Relaxed crystal structures

Nd3Fe3Sc2O12 (Ia-3d), relaxed in r2SCAN+U:
{"group": "Ia-3d", "cell": {"a": 12.798}, "sites": [["Nd", "24c", 0.125, 0, 0.25], ["Fe", "24d", 0.375, 0, 0.25], ["Sc", "16a", 0, 0, 0], ["O", "96h", 0.0294, 0.0558, 0.6524]]}

Fe9O10 (P-1), relaxed in r2SCAN+U:
{"group": "P-1", "cell": {"a": 5.263, "b": 6.1, "c": 6.821, "alpha": 103.55, "beta": 97.33, "gamma": 107.57}, "sites": [["Fe", "1a", 0, 0, 0], ["Fe", "2i", 0.1928, 0.8909, 0.3869], ["Fe", "2i", 0.2004, 0.4022, 0.3845], ["Fe", "2i", 0.3705, 0.7906, 0.8011], ["Fe", "2i", 0.4134, 0.3057, 0.8039], ["O", "2i", 0.1101, 0.9481, 0.7036], ["O", "2i", 0.1197, 0.4406, 0.6797], ["O", "2i", 0.3197, 0.329, 0.1122], ["O", "2i", 0.3304, 0.8656, 0.0975], ["O", "2i", 0.4992, 0.2341, 0.4827]]}

Nd3FeO6 (Cmc21), relaxed in r2SCAN+U:
{"group": "Cmc2_1", "cell": {"a": 9.221, "b": 11.562, "c": 5.634}, "sites": [["Nd", "4a", 0, 0.104, 0], ["Nd", "8b", 0.1926, 0.394, 0.0438], ["Fe", "4a", 0, 0.3082, 0.5759], ["O", "4a", 0, 0.2842, 0.2442], ["O", "4a", 0, 0.4586, 0.7152], ["O", "8b", 0.1544, 0.2393, 0.7469], ["O", "8b", 0.1598, 0.0132, 0.2731]]}

FeO (C2/c), relaxed in r2SCAN+U:
{"group": "C2/c", "cell": {"a": 5.416, "b": 3.06, "c": 5.362, "beta": 112.07}, "sites": [["Fe", "4c", 0.25, 0.25, 0], ["O", "4e", 0, 0.2037, 0.25]]}

Nd3Fe5O12 (Ia-3d), relaxed in r2SCAN+U:
{"group": "Ia-3d", "cell": {"a": 12.641}, "sites": [["Nd", "24c", 0.125, 0, 0.25], ["Fe", "16a", 0, 0, 0], ["Fe", "24d", 0.375, 0, 0.25], ["O", "96h", 0.0295, 0.0532, 0.6491]]}

Fe8O9 (P-1), relaxed in r2SCAN+U:
{"group": "P-1", "cell": {"a": 6.1, "b": 6.777, "c": 9.145, "alpha": 103.23, "beta": 90.32, "gamma": 102.65}, "sites": [["Fe", "1a", 0, 0, 0], ["Fe", "1d", 0.5, 0, 0], ["Fe", "2i", 0.0061, 0.0094, 0.3307], ["Fe", "2i", 0.1641, 0.6582, 0.4374], ["Fe", "2i", 0.1686, 0.6723, 0.779], ["Fe", "2i", 0.1719, 0.6542, 0.1122], ["Fe", "2i", 0.3368, 0.3349, 0.8885], ["Fe", "2i", 0.3409, 0.3334, 0.5586], ["Fe", "2i", 0.4879, 0.0194, 0.3329], ["O", "2i", 0.061, 0.3446, 0.0535], ["O", "2i", 0.068, 0.3364, 0.7216], ["O", "2i", 0.0815, 0.3452, 0.4113], ["O", "2i", 0.2197, 0.9689, 0.1608], ["O", "2i", 0.2364, 0.9892, 0.5076], ["O", "2i", 0.2687, 0.0143, 0.8436], ["O", "2i", 0.3891, 0.6692, 0.6029], ["O", "2i", 0.3928, 0.652, 0.9563], ["O", "2i", 0.4092, 0.6929, 0.2902]]}

Fe15O16 (P1), relaxed in r2SCAN+U:
{"group": "P1", "cell": {"a": 6.204, "b": 6.201, "c": 8.584, "alpha": 89.84, "beta": 90.15, "gamma": 90.98}, "sites": [["Fe", "1a", 0, 0, 0], ["Fe", "1a", -0.0027, 0.4989, 0.0013], ["Fe", "1a", 0.0027, 0.4975, 0.4934], ["Fe", "1a", 0.01, 0.995, 0.5019], ["Fe", "1a", 0.1758, 0.2637, 0.7639], ["Fe", "1a", 0.2615, 0.7566, 0.7471], ["Fe", "1a", 0.2622, 0.7615, 0.2439], ["Fe", "1a", 0.2614, 0.2477, 0.2522], ["Fe", "1a", 0.4936, 0.5834, 0.4867], ["Fe", "1a", 0.5067, 0.4952, 0.9919], ["Fe", "1a", 0.5117, 0.009, -0.0087], ["Fe", "1a", 0.533, 0.2203, 0.6229], ["Fe", "1a", 0.7463, 0.244, 0.2535], ["Fe", "1a", 0.7552, 0.7571, 0.2426], ["Fe", "1a", 0.7636, 0.748, 0.7479], ["O", "1a", 0.0168, 0.0125, 0.2398], ["O", "1a", 0.0088, 0.5308, 0.7331], ["O", "1a", 0.0164, 0.9901, 0.7603], ["O", "1a", 0.0205, 0.5073, 0.2609], ["O", "1a", 0.2202, 0.7444, 0.4958], ["O", "1a", 0.2557, 0.7163, -0.0049], ["O", "1a", 0.2456, 0.2618, 0.5179], ["O", "1a", 0.2565, 0.2484, 0.9862], ["O", "1a", 0.4964, 0.9917, 0.2256], ["O", "1a", 0.5083, 0.498, 0.7269], ["O", "1a", 0.4947, 0.4898, 0.2634], ["O", "1a", 0.5207, 0.9688, 0.7533], ["O", "1a", 0.7556, 0.7491, 0.0048], ["O", "1a", 0.755, 0.2767, 0.0191], ["O", "1a", 0.7781, 0.7253, 0.4843], ["O", "1a", 0.7879, 0.2406, 0.4915]]}

Fe11O12 (P-1), relaxed in r2SCAN+U:
{"group": "P-1", "cell": {"a": 6.153, "b": 6.776, "c": 6.714, "alpha": 72.2, "beta": 63.88, "gamma": 76.33}, "sites": [["Fe", "1a", 0, 0, 0], ["Fe", "2i", 0.0908, 0.3165, 0.1711], ["Fe", "2i", 0.1719, 0.6724, 0.3316], ["Fe", "2i", 0.2678, 0.9974, 0.4784], ["Fe", "2i", 0.3375, 0.3247, 0.6823], ["Fe", "2i", 0.4074, 0.6807, 0.8423], ["O", "2i", 0.0568, 0.6566, 0.0777], ["O", "2i", 0.0848, 0.9947, 0.2646], ["O", "2i", 0.2276, 0.3453, 0.4137], ["O", "2i", 0.2946, 0.6639, 0.5949], ["O", "2i", 0.3824, 0.9866, 0.7466], ["O", "2i", 0.4549, 0.358, 0.9158]]}

Fe23O25 (P-1), relaxed in r2SCAN+U:
{"group": "P-1", "cell": {"a": 6.769, "b": 6.731, "c": 11.873, "alpha": 87.49, "beta": 74.14, "gamma": 72.7}, "sites": [["Fe", "1a", 0, 0, 0], ["Fe", "2i", 0.0352, 0.417, 0.8745], ["Fe", "2i", 0.1164, 0.1835, 0.6397], ["Fe", "2i", 0.1549, 0.6088, 0.5279], ["Fe", "2i", 0.1975, 0.0046, 0.3885], ["Fe", "2i", 0.2303, 0.3981, 0.2798], ["Fe", "2i", 0.2683, 0.8145, 0.1603], ["Fe", "2i", 0.3139, 0.2042, 0.0428], ["Fe", "2i", 0.3524, 0.5991, 0.9158], ["Fe", "2i", 0.3736, 0.9937, 0.7955], ["Fe", "2i", 0.4311, 0.4163, 0.6811], ["Fe", "2i", 0.4833, 0.803, 0.56], ["O", "1h", 0.5, 0.5, 0.5], ["O", "2i", 0.0241, 0.6968, 0.959], ["O", "2i", 0.0549, 0.1073, 0.819], ["O", "2i", 0.116, 0.4728, 0.6985], ["O", "2i", 0.1603, 0.9038, 0.5594], ["O", "2i", 0.1867, 0.3067, 0.4636], ["O", "2i", 0.2379, 0.6829, 0.3368], ["O", "2i", 0.2932, 0.0988, 0.2242], ["O", "2i", 0.3193, 0.4867, 0.097], ["O", "2i", 0.341, 0.9201, 0.9694], ["O", "2i", 0.3965, 0.2903, 0.8454], ["O", "2i", 0.423, 0.6982, 0.7366], ["O", "2i", 0.4539, 0.1092, 0.6289]]}

Fe38O39 (P-1), relaxed in r2SCAN+U:
{"group": "P-1", "cell": {"a": 10.136, "b": 10.106, "c": 10.166, "alpha": 100.71, "beta": 113.71, "gamma": 114.04}, "sites": [["Fe", "2i", 0.0034, 0.1624, 0.1598], ["Fe", "2i", 0.0782, 0.0637, 0.6777], ["Fe", "2i", 0.0785, 0.3976, 0.0135], ["Fe", "2i", 0.0779, 0.7268, 0.3536], ["Fe", "2i", 0.1559, 0.3049, 0.5239], ["Fe", "2i", 0.151, 0.6267, 0.8476], ["Fe", "2i", 0.1542, 0.9583, 0.1931], ["Fe", "2i", 0.2237, 0.5324, 0.3787], ["Fe", "2i", 0.2217, 0.845, 0.698], ["Fe", "2i", 0.2347, 0.1935, 0.0364], ["Fe", "2i", 0.303, 0.0883, 0.5514], ["Fe", "2i", 0.3065, 0.7537, 0.2188], ["Fe", "2i", 0.31, 0.4215, 0.8893], ["Fe", "2i", 0.3751, 0.6483, 0.7303], ["Fe", "2i", 0.3901, 0.3216, 0.396], ["Fe", "2i", 0.3881, 0.9859, 0.0672], ["Fe", "2i", 0.4567, 0.211, 0.9074], ["Fe", "2i", 0.4618, 0.5545, 0.244], ["Fe", "2i", 0.4697, 0.8893, 0.5784], ["O", "1a", 0, 0, 0], ["O", "2i", 0.004, 0.6781, 0.6928], ["O", "2i", 0.0582, 0.5559, 0.17], ["O", "2i", 0.0761, 0.215, 0.8463], ["O", "2i", 0.0627, 0.8905, 0.5165], ["O", "2i", 0.1495, 0.4592, 0.7049], ["O", "2i", 0.1601, 0.7836, 0.0277], ["O", "2i", 0.1726, 0.1387, 0.3674], ["O", "2i", 0.2366, 0.3761, 0.204], ["O", "2i", 0.2372, 0.0225, 0.8659], ["O", "2i", 0.2483, 0.6997, 0.5521], ["O", "2i", 0.2913, 0.9114, 0.3821], ["O", "2i", 0.3107, 0.5943, 0.0399], ["O", "2i", 0.3158, 0.2694, 0.7247], ["O", "2i", 0.3752, 0.819, 0.9014], ["O", "2i", 0.3703, 0.1404, 0.2146], ["O", "2i", 0.3857, 0.4891, 0.5629], ["O", "2i", 0.4554, 0.7245, 0.4091], ["O", "2i", 0.4537, 0.0455, 0.729], ["O", "2i", 0.4688, 0.3815, 0.0863]]}

FeO (I-4m2), relaxed in r2SCAN+U:
{"group": "I-4m2", "cell": {"a": 3.556, "c": 3.791}, "sites": [["Fe", "2a", 0, 0, 0], ["O", "2c", 0, 0.5, 0.25]]}
